Crystal record: Cu2CrS4 (I-42m)

The starting structure is a guess, made by putting other elements into another crystal's structure, and relaxing or resizing it with learned potentials.

How was it computed?
The geometry is from r2SCAN+rVV10 (our DFT code, 500 eV cutoff) under symmetry constraints. Single-point runs followed with the hybrid HSE06 (our DFT code) and r2SCAN-L (VASP). Values from rVV10 (our DFT code) follow a separate relaxation.

Computing times, on virtual CPUs of a shared AMD EPYC server
Method | k-points | One run
r2SCAN+rVV10 (our DFT code) | 6×6×6 | 35 s on 1 CPU
r2SCAN+rVV10 (VASP) | 6×6×6 | not given
rVV10 (our DFT code) | 6×6×6 | 28 s on 1 CPU
r2SCAN+rVV10 (our DFT code, second run) | 6×6×6 | 25 s on 1 CPU
r2SCAN-L (VASP) | 6×6×6 | not given
HSE12s (VASP) | 3×3×3 | not given
HSE06 (our DFT code) | 3×3×3 | 46 s on 1 CPU
PBEsol+DMFT (w2dynamics) | 8×8×8 | not given
One run is the wall time to compute the 7-atom cell from scratch, at fixed geometry with those k-points, plus any analysis of its bands, orbitals and charges, which differs between methods. Semilocal runs correct the energies, forces and stresses of HSE12s (VASP) and HSE06 (our DFT code) for a coarse k-mesh, and a single run's time leaves them out. DMFT's k-points and times are for primitive cells, which can have fewer atoms, and one run covers its bands and all the iterations of its loop.

The properties listed below are for a state with no moment on Cr. The formation energy's elemental references include the S8 molecule. r2SCAN-L is an orbital-free form of r2SCAN, which takes the density's Laplacian in place of the kinetic energy density. r2SCAN-L typically makes a semiconductor's gap 0.8 eV too narrow. The HSE06 k-mesh is coarse, which can put its gap about 0.05 eV off.

What does the calculation predict?
Band gap (eV): r2SCAN+rVV10 gives 0.39, HSE06 gives 1.15, rVV10 gives 0.25, r2SCAN-L gives 0.31
Formation energy (eV/atom): r2SCAN+rVV10 gives −0.500, rVV10 gives −0.492
Volume per atom (Å³): r2SCAN+rVV10 gives 19.33, rVV10 gives 19.93
Bulk modulus (GPa): rVV10 gives 34
Harmonic-mean electron mass (m_e): r2SCAN+rVV10 gives 1.594, HSE06 gives 1.558, r2SCAN-L gives 1.661
Harmonic-mean hole mass (m_e): r2SCAN+rVV10 gives 0.73, HSE06 gives 0.68, r2SCAN-L gives 0.79
Shear modulus (GPa): rVV10 gives 20
Highest TO phonon at Γ (cm⁻¹): rVV10 gives 450

In r2SCAN+rVV10 the gap is indirect; the valence edge is mainly S p and Cu d; the conduction edge is mainly Cr d. Dynamical mean-field theory (PBEsol+DMFT in w2dynamics; U = 4.5 eV and J = 0.7 eV on Cr d; U = 9.4 eV and J = 0.98 eV on Cu d; a static U of 3 eV on S p) describes the paramagnet at 600 K. Such results depend on U and J, and a gap is typically 0.6 eV off. The paramagnet is an insulator, whose states are 20% Cr and Cu d just below the gap and 62% just above. It has a gap of about 0.2 eV and no large unscreened d moment.

What is known of its stability?
At 0 K, rVV10 finds no imaginary vibration at the zone centre.

Where are the atoms?
Tetragonal, I-42m (No. 121), with a = 5.217 Å, c = 9.946 Å
S 8i (0.270, 0.270, 0.371)
Cr 2a (0, 0, 0)
Cu 4c (0, 1/2, 0)